Relaxed crystal structures

TmNiP (P63/mmc), relaxed in r2SCAN:
{"group": "P6_3/mmc", "cell": {"a": 3.845, "c": 15.102}, "sites": [["Tm", "2a", 0, 0, 0], ["Tm", "2b", 0, 0, 0.25], ["Ni", "4f", "1/3", "2/3", 0.1299], ["P", "4f", "1/3", "2/3", 0.6221]]}

SrCo2P2 (I4/mmm), relaxed in r2SCAN:
{"group": "I4/mmm", "cell": {"a": 3.792, "c": 11.457}, "sites": [["Sr", "2a", 0, 0, 0], ["Co", "4d", 0, 0.5, 0.25], ["P", "4e", 0, 0, 0.3462]]}

SrCo2P2 (I4/mmm), relaxed in PBEsol:
{"group": "I4/mmm", "cell": {"a": 3.726, "c": 11.434}, "sites": [["Sr", "2a", 0, 0, 0], ["Co", "4d", 0, 0.5, 0.25], ["P", "4e", 0, 0, 0.3502]]}

VCoP2 (P-3m1), relaxed in r2SCAN:
{"group": "P-3m1", "cell": {"a": 3.352, "c": 5.328}, "sites": [["V", "1a", 0, 0, 0], ["Co", "1b", 0, 0, 0.5], ["P", "2d", "1/3", "2/3", 0.2847]]}

VCoP2 (P-3m1), no spin, relaxed in r2SCAN:
{"group": "P-3m1", "cell": {"a": 3.267, "c": 5.447}, "sites": [["V", "1a", 0, 0, 0], ["Co", "1b", 0, 0, 0.5], ["P", "2d", "1/3", "2/3", 0.2762]]}

BaFeNiP2 (I-4m2), relaxed in r2SCAN:
{"group": "I-4m2", "cell": {"a": 3.89, "c": 12.328}, "sites": [["Ba", "2a", 0, 0, 0], ["Fe", "2c", 0, 0.5, 0.25], ["Ni", "2d", 0, 0.5, 0.75], ["P", "4e", 0, 0, 0.342]]}

BaCo2AsP (I4mm), relaxed in r2SCAN:
{"group": "I4mm", "cell": {"a": 3.879, "c": 12.453}, "sites": [["Ba", "2a", 0, 0, 0.987], ["Co", "4b", 0, 0.5, 0.247], ["P", "2a", 0, 0, 0.3289], ["As", "2a", 0, 0, 0.6461]]}

Sr2FeCo2NiP4 (P-4m2), relaxed in r2SCAN:
{"group": "P-4m2", "cell": {"a": 3.805, "c": 11.602}, "sites": [["Fe", "1a", 0, 0, 0], ["Ni", "1b", 0.5, 0.5, 0], ["Co", "1c", 0.5, 0.5, 0.5], ["Co", "1d", 0, 0, 0.5], ["P", "2g", 0, 0.5, 0.1018], ["P", "2g", 0, 0.5, 0.404], ["Sr", "2g", 0, 0.5, 0.7493]]}

Cr2MnP (I-4), no spin, relaxed in r2SCAN:
{"group": "I-4", "cell": {"a": 8.969, "c": 4.396}, "sites": [["Cr", "8g", 0.0773, 0.1014, 0.2346], ["Mn", "8g", 0.3536, 0.0288, 0.9921], ["Cr", "8g", 0.1721, 0.2221, 0.7669], ["P", "8g", 0.2951, 0.0406, 0.4996]]}

CaFeNiP2 (I-4m2), relaxed in r2SCAN:
{"group": "I-4m2", "cell": {"a": 3.878, "c": 9.857}, "sites": [["Ca", "2a", 0, 0, 0], ["Fe", "2c", 0, 0.5, 0.25], ["Ni", "2d", 0, 0.5, 0.75], ["P", "4e", 0, 0, 0.3668]]}

CaCo2P2 (I4/mmm), relaxed in r2SCAN:
{"group": "I4/mmm", "cell": {"a": 3.842, "c": 9.525}, "sites": [["Ca", "2a", 0, 0, 0], ["Co", "4d", 0, 0.5, 0.25], ["P", "4e", 0, 0, 0.3657]]}

LaFeCoP2 (I-4m2), relaxed in PBEsol:
{"group": "I-4m2", "cell": {"a": 3.704, "c": 11.177}, "sites": [["La", "2a", 0, 0, 0], ["Fe", "2c", 0, 0.5, 0.25], ["Co", "2d", 0, 0.5, 0.75], ["P", "4e", 0, 0, 0.353]]}

SrCaCo4P4 (P4/mmm), relaxed in r2SCAN:
{"group": "P4/mmm", "cell": {"a": 3.819, "c": 10.54}, "sites": [["Ca", "1a", 0, 0, 0], ["Sr", "1d", 0.5, 0.5, 0.5], ["Co", "4i", 0, 0.5, 0.2307], ["P", "2h", 0.5, 0.5, 0.1276], ["P", "2g", 0, 0, 0.3352]]}

CaCo2P2 (P4/nmm), relaxed in r2SCAN:
{"group": "P4/nmm", "origin": 2, "cell": {"a": 3.912, "c": 9.067}, "sites": [["Ca", "2c", 0.25, 0.25, 0.2548], ["Co", "2a", 0.75, 0.25, 0], ["Co", "2c", 0.25, 0.25, 0.6163], ["P", "2b", 0.75, 0.25, 0.5], ["P", "2c", 0.25, 0.25, 0.871]]}

CaCo2P2 (P-3m1), relaxed in r2SCAN:
{"group": "P-3m1", "cell": {"a": 3.694, "c": 6.591}, "sites": [["Ca", "1a", 0, 0, 0], ["Co", "2d", "1/3", "2/3", 0.6251], ["P", "2d", "1/3", "2/3", 0.2969]]}
